Relaxed structures from a DFT study of benzotriazole adsorbed on bare Rh(111)

They can include metastable forms and reference structures, such as a clean host or a free molecule. Learned potentials proposed many of the starting structures, and made any amorphous part.

A slab (C6H5N3Rh64), relaxed in r2SCAN+rVV10 with the first 32 atoms held:
78
Lattice="10.7142 0 0 -5.3571 9.2788 0 0 0 27" pbc="T T F"
Rh 0 1.546 5
Rh 2.679 1.546 5
Rh 5.357 1.546 5
Rh 8.036 1.546 5
Rh -1.339 3.866 5
Rh 1.339 3.866 5
Rh 4.018 3.866 5
Rh 6.696 3.866 5
Rh -2.679 6.186 5
Rh 0 6.186 5
Rh 2.679 6.186 5
Rh 5.357 6.186 5
Rh -4.018 8.506 5
Rh -1.339 8.506 5
Rh 1.339 8.506 5
Rh 4.018 8.506 5
Rh 1.339 0.773 7.187
Rh 4.018 0.773 7.187
Rh 6.696 0.773 7.187
Rh 9.375 0.773 7.187
Rh 0 3.093 7.187
Rh 2.679 3.093 7.187
Rh 5.357 3.093 7.187
Rh 8.036 3.093 7.187
Rh -1.339 5.413 7.187
Rh 1.339 5.413 7.187
Rh 4.018 5.413 7.187
Rh 6.696 5.413 7.187
Rh -2.679 7.732 7.187
Rh 0 7.732 7.187
Rh 2.679 7.732 7.187
Rh 5.357 7.732 7.187
Rh 5.355 -0.001 9.337
Rh 10.708 0.001 9.335
Rh 1.317 2.311 9.346
Rh 4.02 2.323 9.333
Rh 9.372 2.321 9.338
Rh -0.015 4.648 9.334
Rh 2.669 4.637 9.329
Rh 5.368 4.636 9.334
Rh 8.026 4.65 9.327
Rh -4.01 6.954 9.347
Rh 4.015 6.959 9.332
Rh -2.682 9.273 9.33
Rh 8.028 0.014 9.351
Rh 6.712 2.327 9.37
Rh -1.346 6.95 9.363
Rh 1.312 6.954 9.359
Rh 2.686 1.548 11.483
Rh 5.331 1.552 11.493
Rh -1.33 3.884 11.454
Rh 1.385 3.876 11.455
Rh 4.014 3.868 11.485
Rh 2.668 6.184 11.489
Rh 5.309 6.205 11.471
Rh -4.031 8.528 11.482
Rh -1.344 8.542 11.486
Rh 1.318 8.504 11.491
Rh 4.003 8.475 11.474
Rh 0.005 1.52 11.588
Rh 8.031 1.504 11.612
Rh 6.673 3.886 11.564
Rh -2.719 6.247 11.65
Rh -0.003 6.176 11.661
N 8.799 2.111 13.502
C 8.593 3.485 13.517
N -0.577 1.888 13.623
C -0.858 4.137 13.643
C 7.315 4.17 13.562
C -3.246 5.627 13.669
C -0.687 5.581 13.661
C -1.977 6.287 13.698
H 1.017 3.145 13.809
N 0.007 3.111 13.96
H 6.607 6.181 14.027
H 6.522 3.699 14.14
H -1.95 7.31 14.058
H 0.124 5.992 14.259

A slab (C6H5N3Rh64), relaxed in r2SCAN+rVV10 with the first 32 atoms held:
78
Lattice="10.7142 0 0 -5.3571 9.2788 0 0 0 27" pbc="T T F"
Rh 0 1.546 5
Rh 2.679 1.546 5
Rh 5.357 1.546 5
Rh 8.036 1.546 5
Rh -1.339 3.866 5
Rh 1.339 3.866 5
Rh 4.018 3.866 5
Rh 6.696 3.866 5
Rh -2.679 6.186 5
Rh 0 6.186 5
Rh 2.679 6.186 5
Rh 5.357 6.186 5
Rh -4.018 8.506 5
Rh -1.339 8.506 5
Rh 1.339 8.506 5
Rh 4.018 8.506 5
Rh 1.339 0.773 7.187
Rh 4.018 0.773 7.187
Rh 6.696 0.773 7.187
Rh 9.375 0.773 7.187
Rh 0 3.093 7.187
Rh 2.679 3.093 7.187
Rh 5.357 3.093 7.187
Rh 8.036 3.093 7.187
Rh -1.339 5.413 7.187
Rh 1.339 5.413 7.187
Rh 4.018 5.413 7.187
Rh 6.696 5.413 7.187
Rh -2.679 7.732 7.187
Rh 0 7.732 7.187
Rh 2.679 7.732 7.187
Rh 5.357 7.732 7.187
Rh 1.337 2.336 9.332
Rh 4.017 2.319 9.328
Rh 6.692 2.317 9.328
Rh 9.371 2.323 9.33
Rh -2.678 4.645 9.328
Rh 5.348 4.648 9.332
Rh 2.671 4.659 9.345
Rh 3.998 6.957 9.347
Rh 6.693 6.959 9.336
Rh -2.665 9.27 9.331
Rh 2.663 9.27 9.349
Rh 5.341 9.275 9.332
Rh -0.002 4.66 9.35
Rh -1.324 6.954 9.352
Rh 1.33 6.963 9.368
Rh 0.013 9.266 9.35
Rh 2.67 1.55 11.484
Rh -0.002 1.551 11.483
Rh 5.346 1.574 11.483
Rh 8.028 1.575 11.479
Rh 1.327 3.828 11.465
Rh -1.368 3.857 11.48
Rh 4.024 3.85 11.473
Rh 6.689 3.869 11.482
Rh -2.712 6.18 11.482
Rh 5.366 6.188 11.496
Rh -4.026 8.516 11.48
Rh -1.383 8.531 11.473
Rh 4.045 8.538 11.468
Rh 2.692 6.169 11.606
Rh -0.043 6.165 11.685
Rh 1.345 8.543 11.671
C 0.55 5.679 13.686
C 2 5.68 13.743
C 2.768 6.88 13.713
C -0.083 6.97 13.686
C 0.696 8.205 13.69
C 2.13 8.185 13.655
H -1.105 7.035 14.046
H 2.694 9.028 14.041
H 0.02 4.819 14.083
H 0.2 9.094 14.066
N 4.019 6.598 14.279
H 2.764 3.789 14.421
N 2.842 4.797 14.38
N 4.048 5.365 14.633

A slab (C6H5N3Rh64), relaxed in rev-vdW-DF2 with the first 32 atoms held:
78
Lattice="10.7806 0 0 -5.3903 9.3363 0 0 0 27.1674" pbc="T T F"
Rh 0 1.556 5.031
Rh 2.696 1.556 5.031
Rh 5.39 1.556 5.031
Rh 8.086 1.556 5.031
Rh -1.347 3.89 5.031
Rh 1.347 3.89 5.031
Rh 4.043 3.89 5.031
Rh 6.737 3.89 5.031
Rh -2.696 6.224 5.031
Rh 0 6.224 5.031
Rh 2.696 6.224 5.031
Rh 5.39 6.224 5.031
Rh -4.043 8.559 5.031
Rh -1.347 8.559 5.031
Rh 1.347 8.559 5.031
Rh 4.043 8.559 5.031
Rh 1.347 0.778 7.232
Rh 4.043 0.778 7.232
Rh 6.737 0.778 7.232
Rh 9.433 0.778 7.232
Rh 0 3.112 7.232
Rh 2.696 3.112 7.232
Rh 5.39 3.112 7.232
Rh 8.086 3.112 7.232
Rh -1.347 5.447 7.232
Rh 1.347 5.447 7.232
Rh 4.043 5.447 7.232
Rh 6.738 5.447 7.232
Rh -2.696 7.78 7.232
Rh 0 7.78 7.232
Rh 2.696 7.78 7.232
Rh 5.39 7.78 7.232
Rh 2.693 0 9.402
Rh -1.347 2.342 9.404
Rh 1.338 2.344 9.394
Rh 4.043 2.34 9.388
Rh 6.739 2.344 9.403
Rh -0.024 4.685 9.436
Rh 2.688 4.673 9.398
Rh 5.398 4.672 9.416
Rh 8.076 4.655 9.385
Rh -1.36 7.013 9.375
Rh 1.33 6.99 9.418
Rh 4.055 6.991 9.413
Rh 6.729 7.004 9.395
Rh -5.361 9.322 9.432
Rh -0.001 9.333 9.394
Rh 2.706 9.332 9.396
Rh 5.381 1.548 11.537
Rh 8.092 1.517 11.548
Rh -2.714 6.163 11.498
Rh 1.377 8.568 11.549
Rh 0.006 1.56 11.568
Rh 2.682 1.599 11.551
Rh 1.339 3.896 11.571
Rh 3.996 3.884 11.555
Rh 2.687 6.226 11.57
Rh -1.324 8.623 11.606
Rh 4.047 8.553 11.562
Rh 6.7 3.814 11.721
Rh -1.355 3.86 11.671
Rh 5.369 6.213 11.664
Rh -0.013 6.279 11.656
Rh -4.022 8.59 11.714
C -2.085 5.798 13.561
C -3.308 6.544 13.574
N -1.011 6.732 13.604
N -3.036 7.908 13.562
N -1.666 8.093 13.566
C -1.992 4.352 13.681
C 6.154 5.923 13.658
C 7.46 3.72 13.767
C 6.228 4.458 13.762
H 7.434 2.696 14.149
H 5.334 3.95 14.133
H -1.187 3.925 14.292
H 5.394 6.441 14.257
H -0.364 6.694 14.404

A slab (C6H5N3Rh64), relaxed in vdW-DF2 with the first 32 atoms held:
78
Lattice="11.1738 0 0 -5.5869 9.6768 0 0 0 28.1583" pbc="T T F"
Rh 0 1.612 5.215
Rh 2.794 1.612 5.215
Rh 5.587 1.612 5.215
Rh 8.381 1.612 5.215
Rh -1.396 4.032 5.215
Rh 1.396 4.032 5.215
Rh 4.19 4.032 5.215
Rh 6.983 4.032 5.215
Rh -2.794 6.451 5.215
Rh 0 6.451 5.215
Rh 2.794 6.451 5.215
Rh 5.587 6.451 5.215
Rh -4.19 8.871 5.215
Rh -1.396 8.871 5.215
Rh 1.396 8.871 5.215
Rh 4.19 8.871 5.215
Rh 1.396 0.806 7.495
Rh 4.19 0.806 7.495
Rh 6.983 0.806 7.495
Rh 9.777 0.806 7.495
Rh 0 3.226 7.495
Rh 2.794 3.226 7.495
Rh 5.587 3.226 7.495
Rh 8.381 3.226 7.495
Rh -1.396 5.645 7.495
Rh 1.396 5.645 7.495
Rh 4.19 5.645 7.495
Rh 6.983 5.645 7.495
Rh -2.794 8.064 7.495
Rh 0 8.064 7.495
Rh 2.794 8.064 7.495
Rh 5.587 8.064 7.495
Rh 2.796 -0.001 9.744
Rh -1.395 2.431 9.746
Rh 1.386 2.429 9.73
Rh 4.192 2.425 9.724
Rh 2.786 4.845 9.733
Rh 8.372 4.824 9.715
Rh -1.409 7.269 9.707
Rh 6.979 7.255 9.728
Rh -0.002 9.672 9.737
Rh 2.807 9.671 9.73
Rh 6.986 2.436 9.751
Rh 5.597 4.84 9.762
Rh -0.028 4.855 9.78
Rh 1.38 7.245 9.759
Rh 4.212 7.241 9.757
Rh -5.548 9.658 9.782
Rh -2.82 6.385 11.873
Rh 0.001 1.629 11.989
Rh 5.577 1.605 11.958
Rh 8.391 1.566 11.96
Rh 2.775 1.665 11.97
Rh 1.381 4.04 11.992
Rh 4.128 4.028 11.969
Rh 2.788 6.453 11.99
Rh 1.43 8.879 11.968
Rh 4.193 8.864 11.984
Rh -1.417 4.005 12.124
Rh 5.567 6.438 12.117
Rh -0.009 6.51 12.069
Rh -4.182 8.921 12.134
Rh -1.369 8.956 12.053
Rh 6.932 3.94 12.175
C -2.181 6.035 14.122
C -3.398 6.786 14.105
N -1.096 6.96 14.121
N -3.132 8.152 14.076
N -1.77 8.361 14.077
C -2.116 4.593 14.23
C 6.458 6.157 14.186
C 7.736 3.959 14.342
C 6.517 4.699 14.335
H 7.711 2.939 14.703
H 5.62 4.204 14.682
H 5.683 6.692 14.727
H -1.286 4.141 14.766
H -0.444 6.937 14.907
